Relaxed structures from a DFT study of the gas-phase addition MoO2I2 + NH3 → MoO(NH2)(OH)I2

They can include metastable forms and fragments. Learned potentials proposed many of the starting structures.

A free molecule (3 H, 2 I, 1 Mo, 1 N and 2 O atoms, singlet), relaxed in ωB97X-D3(BJ):
9
pbc="F F F"
Mo 0.232 0.399 -0.094
I -1.731 -0.958 -1.403
I 2.672 -0.195 0.676
N -0.61 -0.469 1.38
H -1.005 -1.398 1.429
H -0.886 0.102 2.171
O 0.81 0.565 -1.866
H 0.594 -0.001 -2.616
O -0.076 1.956 0.322

The reactants' complex (3 H, 2 I, 1 Mo, 1 N and 2 O atoms, singlet), relaxed in ωB97X-D3(BJ):
9
pbc="F F F"
Mo 0.461 0.543 0.872
I 0.171 2.461 -0.922
I -1.316 -1.03 2.036
O 1.913 -0.236 0.68
O 0.651 1.564 2.175
N -0.376 -0.686 -0.998
H -0.335 -1.684 -0.809
H -1.342 -0.451 -1.206
H 0.175 -0.481 -1.827
